Relaxed structures from a DFT study of an O vacancy near the interface of amorphous HfO2 on amorphous Al2O3

They can include metastable forms and reference structures, such as a clean host or a free molecule. Learned potentials proposed many of the starting structures, and made any amorphous part.

A periodic cell (Al52Hf40O157), relaxed in r2SCAN:
249
Lattice="11 0 0 0 11 0 0 0 23.3476" pbc="T T T"
Al 3.327 7.181 0.018
O 0.772 4.523 0.165
Hf 0.069 6.553 0.28
Hf 1.208 9.526 0.28
Hf 4.71 2.283 0.41
O 2.466 0.174 0.53
O 9.68 3.063 0.468
O 3.773 5.472 0.536
O 7.103 7.268 0.616
Hf 8.19 1.839 0.719
Hf 4.529 10.013 0.989
O 8.817 10.949 1.004
Hf 8.066 8.956 1.065
O 1.764 7.636 1.169
O 10.004 8.169 1.19
O 4.447 7.857 1.331
O 7.487 4.987 1.568
O 1.011 1.937 1.665
Hf 5.383 5.831 1.823
O 6.373 9.922 1.811
O 5.092 3.751 1.923
O 4.429 1.146 2
O 10.177 5.592 2.017
Hf 0.092 3.753 2.147
O 0.864 9.905 2.305
O 7.11 1.682 2.524
Hf 2.362 0.729 2.741
O 3.443 9.936 2.677
O 1.647 4.421 3.051
Hf 2.888 7.993 3.065
Hf 10.652 8.432 3.146
O 8.442 9.154 3.175
Hf 8.457 5.263 3.304
O 3.901 6.278 3.307
O 9.567 3.476 3.54
O 6.603 6.461 3.476
Hf 7.297 10.902 3.502
Hf 5.312 2.63 3.614
O 1.134 7.24 3.687
O 3.503 1.83 4.124
O 9.4 7.001 4.141
O 7.09 3.93 4.299
O 1.277 0.853 4.438
O 8.987 0.566 4.459
O 4.526 4.214 4.586
Hf 2.632 5.138 4.604
Hf 7.462 7.916 4.72
O 6.306 9.719 4.768
Hf 8.418 2.51 5.028
O 3.198 8.482 4.974
O 10.76 9.178 5.008
O 6.486 1.471 5.05
Hf 10.778 0.124 5.49
O 1.915 3.499 5.56
Hf 5.726 5.531 5.631
O 7.758 6.022 5.717
O 5.761 7.556 5.863
O 1.343 6.047 6.027
Hf 4.611 9.241 6.049
O 4.181 0.233 6.067
Hf 2.643 1.616 6.084
O 10.067 5.084 6.1
Hf 10.549 7.178 6.057
O 10.3 2.092 6.182
O 8.556 8.601 6.216
O 3.825 5.824 6.479
O 1.424 0.013 6.828
O 8.097 3.168 6.882
O 4.363 2.796 6.966
Hf 0.639 4.113 6.999
Hf 5.64 1.209 7.192
O 0.921 8.197 7.31
O 9.899 10.624 7.411
O 7.719 0.812 7.468
O 6.292 5.002 7.514
Hf 8.437 5.106 7.467
Hf 7.922 9.823 7.584
Hf 2.552 6.932 7.656
O 5.878 10.095 7.697
O 1.615 2.42 7.821
O 9.602 6.923 7.834
O 3.696 8.673 7.861
Hf 9.411 1.792 8.077
O 10.065 3.8 8.401
O 1.496 5.317 8.393
Hf 0.648 9.928 8.359
O 3.875 0.776 8.645
Hf 4.879 4.03 8.601
O 5.995 2.347 8.91
O 4.118 5.895 9.291
O 10.992 0.819 9.363
O 8.396 9.236 9.373
Hf 4.285 9.921 9.431
O 8.379 5.478 9.519
Hf 2.211 1.651 9.604
O 3.188 3.507 9.67
O 2.124 10.34 9.741
O 2.212 7.295 9.923
Hf 9.43 7.321 9.854
O 10.988 8.683 9.915
O 8.841 2.179 9.975
O 5.795 8.449 10.02
Hf 2.181 5.225 10.29
O 5.86 10.942 10.42
O 0.782 3.778 10.547
Hf 9.577 4.044 10.51
O 5.623 3.989 10.767
Hf 5.601 1.895 10.869
Hf 4.541 7.123 10.864
O 10.529 6.04 10.996
Hf 7.252 9.598 11.071
O 3.718 1.487 11.233
O 3.632 8.942 11.229
Hf 10.195 0.826 11.289
Hf 1.516 8.879 11.353
O 8.375 7.853 11.486
O 1.284 1.438 11.578
O 8.248 0.27 11.762
O 8.249 4.428 12.034
Al 6.516 4.743 12.047
O 3.21 5.941 12.006
O 6.141 6.488 12.021
O 10.157 2.684 12.096
O 10.975 10.104 12.112
Al 0.865 3.165 12.22
Al 2.741 1.203 12.722
O 6.468 2.082 12.689
Al 10.745 6.262 12.76
O 1.115 7.44 12.82
Al 7.488 7.318 12.977
O 6.849 9.088 13.004
O 0.633 4.761 13.094
O 2.123 10.453 13.215
Al 8.125 1.329 13.324
O 2.241 2.904 13.35
O 4.249 0.641 13.643
O 9.072 6.323 13.553
Al 2.75 6.603 13.629
O 9.82 0.723 13.688
O 6.58 4.59 13.842
Al 0.33 10.66 13.889
Al 8.37 4.539 13.972
O 3.539 8.195 13.993
Al 5.624 1.548 14.191
O 8.634 2.806 14.289
Al 3.575 10.017 14.262
O 7.02 0.476 14.519
O 4.371 5.87 14.483
Al 1.519 4.082 14.672
O 6.755 7.293 14.74
Al 6.837 9.714 14.672
O 0.863 1.198 14.885
Al 10.216 2.108 14.925
Al 4.896 7.537 15.021
Al 5.389 4.615 15.125
O 1.941 5.837 15.069
O 10.832 3.804 15.345
O 5.179 9.498 15.292
O 10.82 9.643 15.252
O 5.228 2.808 15.383
O 8.222 9.178 15.634
O 8.418 5.193 15.791
O 3.062 10.802 15.778
Al 8.2 7.301 15.896
Al 2.187 1.338 16.041
O 2.405 3.194 15.98
O 9.969 7.077 16.221
O 9.649 1.216 16.342
Al 10.238 5.174 16.434
Al 9.322 10.416 16.387
Al 0.035 8.457 16.549
O 4.312 7.359 16.685
Al 2.258 6.262 16.811
O 5.853 4.889 16.875
Al 4.338 10.304 17.007
Al 5.508 2.404 17.156
O 1.612 7.924 17.171
O 5.286 0.735 17.311
Al 7.64 4.655 17.336
O 7.248 2.848 17.373
O 0.714 5.508 17.354
O 7.357 7.165 17.491
Al 8.52 1.659 17.594
O 8.006 10.986 17.609
O 2.472 1.552 17.747
O 10.329 9.698 17.692
Al 2.531 3.391 17.775
Al 5.615 7.635 17.82
O 9.577 4.364 17.929
O 3.188 5.181 17.885
O 5.531 9.353 18.042
O 2.954 10.074 18.206
O 4.404 3.173 18.407
Al 4.898 4.989 18.441
Al 2.101 8.669 18.703
Al 6.883 10.266 18.711
O 1.166 3.557 18.945
Al 0.157 5.068 19.038
O 7.627 5.127 19.079
O 9.134 2.046 19.169
O 5.315 6.587 19.174
Al 2.676 0.513 19.251
Al 8.03 6.976 19.267
Al 10.655 10.381 19.337
O 9.752 6.874 19.512
O 7.694 8.876 19.488
O 0.847 0.638 19.563
Al 8.829 3.834 19.594
O 0.68 8.996 19.72
O 3.07 7.93 19.943
O 1.131 6.268 19.974
O 6.726 0.457 20.095
Al 0.999 2.314 20.19
O 2.753 2.004 20.278
O 5.373 4.44 20.26
Al 3.982 3.219 20.377
O 10.275 4.257 20.538
Al 0.011 7.561 20.494
O 3.784 10.664 20.536
O 9.457 10.812 20.55
Al 8.31 1.28 20.626
Al 2.706 6.324 20.785
O 7.886 3.058 20.921
Al 5.735 6.108 20.973
O 7.278 6.998 20.989
O 3.007 4.547 21.122
Al 3.997 8.907 21.128
Al 5.302 0.317 21.24
Al 7.28 8.744 21.193
O 5.072 2.253 21.411
O 5.681 9.388 21.494
Al 6.389 3.511 21.622
O 4.34 6.982 21.718
O 0.52 2.466 21.902
O 0.104 8.085 22.211
Al 10.395 3.893 22.335
O 6.399 5.116 22.406
O 1.961 6.355 22.437
O 8.373 9.321 22.43
Al 9.392 10.847 22.403
O 9.464 5.563 22.724
O 3.14 8.985 22.77
O 0.133 0.019 22.86
Al 2.525 4.578 22.9
O 5.191 0.39 23.023
O 2.848 2.816 23.233
Al 1.351 1.545 23.26
O 6.635 2.725 23.259
Al 7.789 5.755 23.31

A periodic cell (Al52Hf40O157, charge +1, net moment 1 μB), relaxed in r2SCAN:
249
Lattice="11 0 0 0 11 0 0 0 23.3476" pbc="T T T"
Al 3.352 7.186 0.011
O 0.788 4.541 0.166
Hf 0.082 6.575 0.283
Hf 1.232 9.529 0.292
Hf 4.709 2.285 0.418
O 2.478 0.187 0.541
O 9.695 3.095 0.456
O 3.793 5.472 0.529
O 7.162 7.274 0.625
O 8.78 0.062 0.812
Hf 8.175 1.964 0.894
Hf 8.059 8.976 1.048
Hf 4.534 10.021 0.992
O 1.779 7.645 1.167
O 10.011 8.226 1.176
O 4.471 7.859 1.331
O 7.512 4.942 1.558
O 1.011 1.948 1.667
O 6.395 9.973 1.806
O 5.11 3.743 1.929
Hf 5.367 5.822 1.853
O 4.457 1.154 2.013
O 10.19 5.625 2.018
Hf 0.114 3.779 2.143
O 0.872 9.91 2.311
O 7.17 1.733 2.627
O 3.452 9.942 2.677
Hf 2.356 0.731 2.755
O 1.661 4.435 3.052
Hf 2.893 7.999 3.07
Hf 10.656 8.423 3.15
O 8.435 9.19 3.154
Hf 8.457 5.268 3.308
O 3.905 6.279 3.309
O 6.626 6.471 3.446
O 9.55 3.459 3.493
Hf 7.261 10.892 3.562
Hf 5.29 2.643 3.652
O 1.142 7.233 3.675
O 3.49 1.834 4.131
O 9.384 7.011 4.138
O 7.086 3.949 4.317
O 1.262 0.855 4.439
O 8.961 0.553 4.481
O 4.512 4.225 4.597
Hf 2.613 5.158 4.628
Hf 7.448 7.909 4.728
O 6.29 9.709 4.8
Hf 8.404 2.511 5.028
O 3.179 8.488 4.973
O 10.754 9.176 4.999
O 6.459 1.471 5.07
Hf 10.769 0.12 5.501
O 1.905 3.506 5.561
Hf 5.707 5.528 5.669
O 7.736 6.038 5.735
O 5.738 7.551 5.848
O 1.308 6.05 6.032
O 4.162 0.226 6.069
Hf 2.629 1.618 6.1
O 10.036 5.074 6.09
Hf 10.513 7.18 6.071
Hf 4.58 9.234 6.075
O 10.28 2.094 6.177
O 8.553 8.603 6.212
O 3.798 5.842 6.477
O 1.407 0.01 6.831
O 8.073 3.158 6.883
O 4.35 2.794 6.979
Hf 0.613 4.105 6.997
Hf 5.615 1.199 7.218
O 0.889 8.199 7.313
O 9.881 10.627 7.414
O 7.695 0.804 7.489
O 6.271 4.998 7.536
Hf 8.419 5.095 7.48
Hf 7.905 9.817 7.591
Hf 2.51 6.933 7.671
O 5.859 10.079 7.704
O 1.597 2.415 7.82
O 9.577 6.911 7.841
O 3.67 8.665 7.873
Hf 9.391 1.787 8.084
O 10.042 3.795 8.401
O 1.481 5.296 8.389
Hf 0.628 9.931 8.372
O 3.857 0.763 8.642
Hf 4.862 4.018 8.634
O 5.979 2.335 8.931
O 4.102 5.887 9.305
O 10.98 0.816 9.367
O 8.379 9.227 9.376
Hf 4.27 9.909 9.446
O 8.363 5.467 9.529
Hf 2.194 1.645 9.609
O 3.165 3.5 9.677
O 2.109 10.332 9.749
O 2.163 7.283 9.902
Hf 9.413 7.312 9.862
O 10.963 8.683 9.916
O 8.831 2.171 9.984
O 5.785 8.438 10.028
Hf 2.155 5.223 10.294
O 5.845 10.929 10.427
O 0.762 3.768 10.547
Hf 9.562 4.036 10.521
O 5.604 3.975 10.786
Hf 5.594 1.878 10.887
Hf 4.548 7.102 10.875
O 10.516 6.033 11.002
Hf 7.242 9.59 11.078
O 3.705 1.476 11.228
O 3.614 8.913 11.224
Hf 10.185 0.82 11.301
Hf 1.499 8.863 11.348
O 8.363 7.845 11.492
O 1.275 1.431 11.584
O 8.236 0.262 11.77
O 3.192 5.943 11.999
O 6.135 6.468 12.038
O 10.15 2.68 12.109
O 8.237 4.42 12.051
Al 6.502 4.72 12.07
O 10.973 10.094 12.114
Al 0.861 3.159 12.221
Al 2.734 1.194 12.723
O 6.469 2.075 12.702
Al 10.732 6.257 12.766
O 1.101 7.436 12.825
Al 7.481 7.307 12.981
O 6.836 9.075 13.009
O 0.635 4.76 13.091
O 2.121 10.443 13.227
Al 8.121 1.315 13.335
O 2.241 2.901 13.348
O 4.257 0.623 13.621
O 9.061 6.319 13.565
Al 2.728 6.601 13.621
O 9.824 0.714 13.678
O 6.565 4.553 13.866
Al 0.332 10.648 13.889
Al 8.359 4.525 13.985
O 3.538 8.184 13.988
Al 5.622 1.53 14.189
O 8.63 2.791 14.302
Al 3.58 10.009 14.26
O 7.014 0.459 14.534
O 4.361 5.838 14.473
Al 1.52 4.09 14.668
O 6.742 7.282 14.746
Al 6.828 9.692 14.679
O 0.872 1.192 14.876
Al 10.229 2.107 14.901
Al 4.883 7.506 15.009
Al 5.364 4.578 15.139
O 1.937 5.843 15.069
O 10.833 3.803 15.342
O 5.169 9.481 15.306
O 10.816 9.638 15.26
O 5.212 2.752 15.424
O 8.215 9.164 15.644
O 8.419 5.19 15.795
O 3.1 10.835 15.777
Al 8.199 7.285 15.89
Al 2.19 1.351 16.033
O 2.405 3.199 15.976
O 9.967 7.073 16.232
O 9.667 1.201 16.31
Al 10.254 5.183 16.432
Al 9.325 10.405 16.379
Al 0.033 8.451 16.558
O 4.259 7.311 16.668
Al 2.302 6.277 16.806
O 5.841 4.897 16.876
Al 4.322 10.285 17.018
Al 5.511 2.348 17.191
O 1.607 7.925 17.186
Al 7.624 4.681 17.337
O 0.741 5.508 17.345
O 7.239 2.857 17.361
O 5.352 0.662 17.454
Al 8.522 1.677 17.515
O 7.341 7.133 17.485
O 8.009 0.007 17.597
O 2.496 1.558 17.742
O 10.323 9.702 17.701
Al 2.53 3.397 17.768
Al 5.582 7.58 17.797
O 9.595 4.4 17.938
O 3.193 5.161 17.896
O 5.482 9.287 18.025
O 2.928 10.078 18.202
O 4.417 3.149 18.418
Al 4.898 4.958 18.445
Al 6.788 10.312 18.623
Al 2.082 8.675 18.715
O 1.174 3.553 18.947
Al 0.178 5.065 19.019
O 9.146 2.069 19.086
O 7.626 5.12 19.094
Al 2.671 0.518 19.247
O 5.29 6.558 19.17
Al 8.021 7.008 19.251
Al 10.651 10.399 19.33
O 7.665 8.938 19.442
O 9.733 6.921 19.523
O 0.838 0.656 19.555
Al 8.846 3.848 19.578
O 0.667 9.019 19.741
O 3.061 7.937 19.95
O 1.121 6.274 19.977
O 6.709 0.463 20.084
Al 1.006 2.323 20.198
O 2.755 2 20.292
O 5.389 4.42 20.269
Al 8.287 1.275 20.44
Al 3.985 3.214 20.386
O 10.282 4.256 20.534
Al 0.005 7.569 20.5
O 3.778 10.662 20.526
O 9.463 10.901 20.583
Al 2.707 6.328 20.777
O 7.92 2.991 20.916
Al 5.749 6.101 20.962
O 7.259 7.036 20.954
O 3.011 4.551 21.118
Al 7.266 8.78 21.142
Al 4 8.909 21.125
Al 5.282 0.32 21.242
O 5.081 2.253 21.421
O 5.677 9.411 21.501
Al 6.418 3.492 21.606
O 4.357 6.983 21.714
O 0.519 2.472 21.91
O 0.114 8.106 22.217
Al 10.418 3.918 22.33
O 6.462 5.1 22.379
O 1.976 6.368 22.435
O 8.371 9.336 22.391
Al 9.45 10.795 22.407
O 9.488 5.582 22.715
O 0.159 0.025 22.85
O 3.157 8.993 22.776
Al 2.536 4.59 22.896
O 5.177 0.398 23.023
O 6.671 2.676 23.25
O 2.855 2.824 23.236
Al 1.367 1.559 23.266
Al 7.819 5.749 23.322

A periodic cell (Al52Hf40O157), relaxed in r2SCAN:
249
Lattice="11 0 0 0 11 0 0 0 23.3476" pbc="T T T"
O 0.886 4.557 0.141
Al 3.434 7.164 0.057
Hf 0.137 6.602 0.218
Hf 4.8 2.203 0.4
O 9.906 3.023 0.389
O 8.761 0.413 0.546
Hf 1.447 9.467 0.489
O 3.783 5.448 0.618
O 7.551 7.203 0.585
O 2.619 0.217 0.727
Hf 8.105 8.976 1.018
Hf 8.23 2.32 1.116
O 10.167 8.411 1.146
Hf 4.405 9.973 1.118
O 1.772 7.49 1.209
O 7.859 4.546 1.413
O 4.499 7.803 1.435
O 1.128 1.975 1.724
O 6.467 9.951 1.789
O 5.253 3.709 1.855
O 10.249 5.699 2.003
O 4.585 1.257 2.114
Hf 0.202 3.793 2.067
Hf 4.975 5.733 2.274
O 1.063 9.757 2.559
O 7.236 1.742 2.777
Hf 2.518 0.808 2.878
O 1.72 4.468 3.011
Hf 2.742 8.32 2.983
O 8.473 9.171 3.129
O 3.744 10.146 3.077
Hf 8.494 5.226 3.189
O 6.72 6.439 3.218
Hf 10.629 8.309 3.162
O 9.573 3.37 3.332
O 3.675 6.56 3.499
Hf 7.251 10.83 3.528
Hf 5.352 2.688 3.63
O 1.09 7.124 3.765
O 3.518 2.044 4.19
O 4.628 4.523 4.242
O 9.304 6.968 4.166
O 7.181 3.963 4.262
O 8.947 0.52 4.5
O 1.303 0.936 4.492
Hf 2.348 5.463 4.584
Hf 7.353 7.856 4.677
O 6.292 9.725 4.823
Hf 8.398 2.494 4.988
O 10.697 9.158 5.002
O 6.425 1.538 5.141
O 2.921 8.637 5.073
Hf 10.775 0.115 5.474
O 1.849 3.668 5.564
O 5.53 7.554 5.62
Hf 5.529 5.562 5.78
O 7.538 6.11 5.825
Hf 4.441 9.316 5.972
O 4.092 0.328 6.068
Hf 2.577 1.76 6.1
O 9.911 5.093 6.069
O 1.139 6.135 6.133
Hf 10.376 7.254 6.086
O 10.241 2.107 6.161
O 8.456 8.599 6.168
O 3.643 5.876 6.479
O 1.361 0.086 6.867
O 4.357 2.924 6.939
O 8.012 3.17 6.865
Hf 0.541 4.184 6.998
Hf 5.589 1.261 7.173
O 0.772 8.266 7.355
O 9.824 10.648 7.378
O 7.644 0.824 7.519
Hf 8.323 5.106 7.48
Hf 7.832 9.836 7.548
O 6.182 5.057 7.638
Hf 2.394 7.03 7.687
O 5.791 10.126 7.673
O 1.565 2.505 7.821
O 9.475 6.933 7.848
O 3.628 8.708 7.844
Hf 9.336 1.814 8.056
O 9.98 3.819 8.394
O 1.424 5.347 8.417
Hf 0.564 10.004 8.375
O 3.805 0.828 8.632
Hf 4.806 4.036 8.698
O 5.931 2.355 8.938
O 4.048 5.915 9.342
O 8.327 9.245 9.337
O 10.939 0.863 9.358
Hf 4.237 9.95 9.396
O 8.331 5.48 9.546
Hf 2.157 1.683 9.595
O 3.104 3.54 9.727
O 2.076 10.368 9.747
O 2.098 7.341 9.892
Hf 9.39 7.344 9.853
O 10.908 8.738 9.933
O 8.801 2.191 9.986
O 5.762 8.46 10.002
Hf 2.088 5.276 10.307
O 5.817 10.944 10.41
O 0.712 3.784 10.531
Hf 9.535 4.052 10.502
O 5.576 3.985 10.809
Hf 5.581 1.881 10.888
Hf 4.532 7.137 10.874
O 10.519 6.066 10.984
Hf 7.213 9.605 11.05
O 3.691 1.49 11.225
O 3.598 8.946 11.197
Hf 10.156 0.845 11.295
Hf 1.48 8.903 11.328
O 8.341 7.87 11.478
O 1.252 1.452 11.574
O 8.21 0.275 11.761
O 3.169 5.991 11.996
O 6.123 6.494 12.033
O 10.13 2.697 12.12
O 8.227 4.442 12.052
Al 6.492 4.747 12.066
O 10.95 10.117 12.112
Al 0.84 3.18 12.202
Al 2.714 1.208 12.708
O 6.458 2.081 12.706
Al 10.728 6.287 12.749
O 1.087 7.471 12.829
Al 7.473 7.331 12.971
O 6.822 9.093 13
O 0.642 4.792 13.062
O 2.113 10.444 13.194
Al 8.103 1.323 13.331
O 2.229 2.921 13.323
O 4.231 0.64 13.631
O 9.059 6.352 13.553
Al 2.708 6.63 13.613
O 9.81 0.718 13.66
O 6.568 4.581 13.858
Al 0.325 10.648 13.873
Al 8.359 4.536 13.965
O 3.539 8.196 13.982
Al 5.607 1.536 14.187
Al 3.564 10.013 14.24
O 8.619 2.8 14.3
O 7.005 0.467 14.534
O 4.362 5.858 14.476
Al 1.537 4.087 14.646
O 6.749 7.3 14.744
Al 6.837 9.696 14.675
O 0.881 1.188 14.84
Al 10.236 2.111 14.856
Al 4.888 7.521 15.004
Al 5.375 4.604 15.132
O 1.94 5.843 15.056
O 10.843 3.803 15.295
O 5.177 9.483 15.298
O 10.835 9.641 15.269
O 5.205 2.786 15.39
O 8.236 9.162 15.628
O 8.436 5.21 15.767
O 3.069 10.779 15.768
Al 8.227 7.275 15.869
Al 2.194 1.317 16.016
O 2.406 3.172 15.953
O 9.675 1.18 16.248
O 9.997 7.078 16.223
Al 10.273 5.174 16.403
Al 9.361 10.391 16.363
Al 0.062 8.455 16.576
O 4.294 7.342 16.672
Al 2.306 6.256 16.796
O 5.884 4.921 16.86
Al 4.361 10.24 16.981
Al 5.504 2.335 17.138
O 1.629 7.905 17.195
O 5.327 0.661 17.332
O 7.23 2.844 17.303
Al 7.666 4.654 17.315
O 0.756 5.481 17.322
Al 8.507 1.668 17.41
O 7.399 7.129 17.495
O 8.023 10.995 17.571
O 2.519 1.523 17.72
Al 2.575 3.364 17.743
O 10.352 9.727 17.718
O 3.232 5.14 17.838
Al 5.627 7.55 17.797
O 9.597 4.34 17.861
O 5.577 9.268 18.025
O 2.991 10.037 18.19
O 4.447 3.135 18.375
Al 4.928 4.932 18.422
Al 6.911 10.21 18.648
Al 2.142 8.646 18.726
O 1.236 3.534 18.924
O 9.184 2.037 18.958
Al 0.233 5.055 19.006
O 7.689 5.069 19.086
Al 2.747 0.483 19.231
O 5.331 6.514 19.157
Al 8.129 6.947 19.223
O 9.855 6.774 19.415
Al 10.702 10.401 19.373
Al 8.921 3.797 19.532
O 7.904 8.943 19.455
O 0.91 0.632 19.564
O 0.693 8.983 19.721
O 1.233 6.232 19.942
O 3.139 7.911 19.945
O 6.776 0.407 20.055
O 2.85 1.973 20.247
Al 1.108 2.311 20.194
O 5.473 4.36 20.232
Al 8.322 1.24 20.257
Al 4.072 3.18 20.388
Al 0.071 7.489 20.444
O 10.36 4.18 20.475
O 3.838 10.619 20.509
O 9.566 0.07 20.724
Al 2.808 6.308 20.784
O 8.034 2.865 20.9
Al 5.852 6.044 20.944
O 7.34 7.024 20.879
O 3.105 4.522 21.12
Al 7.401 8.755 21.143
Al 4.089 8.863 21.131
Al 5.33 0.255 21.26
O 5.182 2.188 21.381
O 5.789 9.374 21.397
Al 6.525 3.412 21.581
O 4.467 6.924 21.717
O 0.663 2.464 21.899
O 0.042 7.992 22.122
Al 10.547 3.895 22.294
O 6.625 5.028 22.294
O 2.074 6.377 22.412
O 8.483 9.381 22.381
Al 9.688 10.742 22.513
O 9.592 5.475 22.648
O 3.24 8.933 22.741
O 0.366 0.036 22.949
Al 2.617 4.573 22.899
O 5.126 0.307 23.029
O 6.777 2.559 23.203
O 2.959 2.804 23.232
Al 1.457 1.536 23.327
Al 7.946 5.61 23.317

A periodic cell (Al52Hf40O157), relaxed in r2SCAN:
249
Lattice="11 0 0 0 11 0 0 0 23.3476" pbc="T T T"
Al 3.315 7.165 0.016
O 0.766 4.51 0.157
Hf 0.066 6.543 0.261
Hf 1.17 9.506 0.306
Hf 4.702 2.285 0.43
O 2.422 0.159 0.523
O 9.681 3.051 0.479
O 3.768 5.453 0.529
O 7.124 7.255 0.608
Hf 8.183 1.843 0.789
Hf 4.511 9.992 0.973
Hf 8.069 8.939 1.076
O 1.751 7.615 1.166
O 10.04 8.204 1.159
O 4.432 7.831 1.325
O 8.644 10.977 1.368
O 7.485 4.968 1.579
O 1.001 1.938 1.677
Hf 5.366 5.816 1.841
O 6.327 9.842 1.797
O 5.082 3.747 1.938
O 4.402 1.141 1.999
O 10.183 5.616 2.014
Hf 0.084 3.76 2.153
O 0.867 9.874 2.329
O 7.059 1.736 2.579
Hf 2.347 0.716 2.748
O 3.434 9.929 2.659
O 1.644 4.414 3.051
Hf 2.892 7.989 3.063
Hf 10.661 8.367 3.145
O 8.447 9.063 3.166
Hf 8.443 5.257 3.323
O 3.905 6.272 3.314
Hf 7.368 10.887 3.383
O 9.55 3.469 3.531
O 6.603 6.459 3.479
Hf 5.293 2.623 3.647
O 1.163 7.196 3.694
O 3.482 1.825 4.128
O 9.414 6.968 4.167
O 7.089 3.953 4.325
O 1.261 0.852 4.44
O 8.972 0.558 4.467
O 4.514 4.219 4.598
Hf 2.612 5.151 4.608
Hf 7.462 7.925 4.723
O 6.345 9.743 4.72
Hf 8.393 2.504 5.046
O 3.206 8.506 4.958
O 10.766 9.161 4.986
O 6.459 1.533 5.12
Hf 10.765 0.11 5.484
O 1.903 3.508 5.566
Hf 5.717 5.543 5.633
O 7.748 6.037 5.739
O 5.755 7.574 5.853
O 1.328 6.05 6.039
Hf 4.629 9.267 6.019
O 4.174 0.251 6.068
Hf 2.628 1.621 6.092
O 10.055 5.082 6.116
Hf 10.529 7.178 6.076
O 10.284 2.082 6.181
O 8.567 8.602 6.217
O 3.814 5.848 6.467
O 1.415 0.016 6.827
O 8.094 3.171 6.901
O 4.341 2.806 6.982
Hf 0.633 4.123 7.01
Hf 5.646 1.228 7.177
O 0.914 8.203 7.313
O 9.899 10.619 7.409
O 7.725 0.816 7.486
O 6.275 5.006 7.515
Hf 8.422 5.107 7.478
Hf 7.92 9.827 7.582
Hf 2.55 6.947 7.653
O 5.878 10.107 7.679
O 1.598 2.424 7.829
O 9.591 6.923 7.849
O 3.697 8.688 7.838
Hf 9.418 1.794 8.082
O 10.063 3.803 8.413
O 1.492 5.33 8.398
Hf 0.644 9.931 8.36
O 3.862 0.781 8.649
Hf 4.871 4.029 8.608
O 5.993 2.353 8.911
O 4.114 5.899 9.29
O 10.987 0.816 9.367
O 8.39 9.24 9.374
Hf 4.279 9.924 9.416
O 8.37 5.479 9.531
Hf 2.21 1.653 9.605
O 3.178 3.513 9.676
O 2.121 10.339 9.743
O 2.218 7.308 9.924
Hf 9.425 7.327 9.862
O 10.985 8.682 9.918
O 8.842 2.18 9.986
O 5.791 8.45 10.011
Hf 2.177 5.232 10.29
O 5.855 10.943 10.411
Hf 9.573 4.048 10.515
O 0.774 3.79 10.554
O 5.616 3.988 10.775
Hf 5.604 1.895 10.866
Hf 4.537 7.129 10.861
O 10.522 6.046 11.005
Hf 7.244 9.601 11.068
O 3.72 1.496 11.236
O 3.635 8.95 11.229
Hf 10.189 0.833 11.291
Hf 1.518 8.884 11.349
O 8.368 7.86 11.492
O 1.283 1.445 11.579
O 8.242 0.27 11.765
O 8.243 4.431 12.043
O 3.207 5.947 12.006
O 6.134 6.49 12.025
O 10.157 2.689 12.107
Al 6.509 4.745 12.051
O 10.975 10.109 12.108
Al 0.864 3.171 12.222
Al 2.741 1.209 12.72
O 6.469 2.081 12.691
Al 10.74 6.268 12.766
O 1.112 7.445 12.824
Al 7.48 7.321 12.977
O 6.834 9.089 13.004
O 0.63 4.767 13.101
O 2.123 10.457 13.214
Al 8.121 1.328 13.326
O 2.24 2.908 13.353
O 4.249 0.641 13.64
O 9.065 6.329 13.56
Al 2.741 6.608 13.626
O 9.817 0.723 13.687
O 6.574 4.586 13.848
Al 0.331 10.662 13.881
Al 8.364 4.539 13.972
O 3.536 8.197 13.995
Al 5.623 1.549 14.187
O 8.629 2.805 14.294
Al 3.574 10.019 14.259
O 7.016 0.476 14.525
O 4.366 5.867 14.484
Al 1.518 4.088 14.673
O 6.747 7.294 14.744
Al 6.831 9.711 14.671
O 0.862 1.199 14.884
Al 10.217 2.11 14.916
Al 4.89 7.533 15.02
Al 5.382 4.612 15.128
O 1.941 5.841 15.07
O 10.82 9.639 15.239
O 10.831 3.804 15.348
O 5.175 9.497 15.299
O 5.22 2.801 15.39
O 8.22 9.175 15.628
O 8.416 5.197 15.794
O 3.068 10.81 15.776
Al 8.201 7.296 15.892
Al 2.188 1.343 16.036
O 2.405 3.198 15.981
O 9.972 7.075 16.218
O 9.649 1.211 16.33
Al 10.242 5.18 16.433
Al 9.321 10.412 16.372
Al 0.041 8.454 16.533
O 4.298 7.349 16.685
Al 2.274 6.264 16.809
O 5.85 4.898 16.878
Al 4.339 10.301 17.003
Al 5.505 2.394 17.159
O 1.614 7.922 17.166
O 5.3 0.721 17.342
Al 7.635 4.666 17.337
O 0.725 5.503 17.349
O 7.243 2.855 17.36
O 7.357 7.166 17.492
Al 8.51 1.661 17.564
O 8.007 10.985 17.608
O 2.482 1.552 17.744
O 10.332 9.695 17.673
Al 2.535 3.391 17.774
Al 5.609 7.623 17.815
O 9.583 4.384 17.935
O 3.192 5.178 17.895
O 5.524 9.338 18.037
O 2.953 10.071 18.2
O 4.409 3.168 18.409
Al 4.902 4.984 18.449
Al 2.104 8.665 18.698
Al 6.865 10.269 18.698
O 1.169 3.547 18.943
Al 0.165 5.054 19.027
O 9.119 2.065 19.136
O 7.622 5.128 19.086
Al 2.681 0.509 19.246
O 5.321 6.583 19.177
Al 8.018 6.989 19.274
Al 10.666 10.381 19.3
O 9.738 6.888 19.513
O 7.678 8.891 19.503
O 0.85 0.637 19.556
Al 8.831 3.846 19.592
O 0.679 8.997 19.708
O 3.067 7.923 19.942
O 1.127 6.263 19.962
O 6.712 0.456 20.095
Al 1.006 2.31 20.194
O 2.758 1.996 20.277
O 5.374 4.436 20.266
Al 3.985 3.214 20.379
O 10.281 4.244 20.538
Al 0.01 7.558 20.478
O 3.78 10.653 20.533
O 9.448 10.835 20.49
Al 8.284 1.293 20.556
Al 2.701 6.314 20.779
O 7.891 3.046 20.923
Al 5.74 6.103 20.982
O 7.275 7.011 21.003
O 2.999 4.537 21.116
Al 3.988 8.898 21.135
Al 7.275 8.758 21.213
Al 5.286 0.317 21.25
O 5.075 2.249 21.411
O 5.671 9.389 21.518
Al 6.394 3.495 21.633
O 4.336 6.972 21.717
O 0.507 2.437 21.903
O 0.092 8.072 22.191
Al 10.389 3.877 22.34
Al 9.404 10.879 22.297
O 6.408 5.1 22.407
O 1.953 6.343 22.429
O 8.366 9.395 22.455
O 9.457 5.54 22.721
O 3.12 8.97 22.77
O 0.065 0.003 22.914
Al 2.519 4.565 22.896
O 5.168 0.393 23.029
O 2.839 2.802 23.232
Al 1.34 1.544 23.279
O 6.644 2.691 23.265
Al 7.791 5.731 23.326
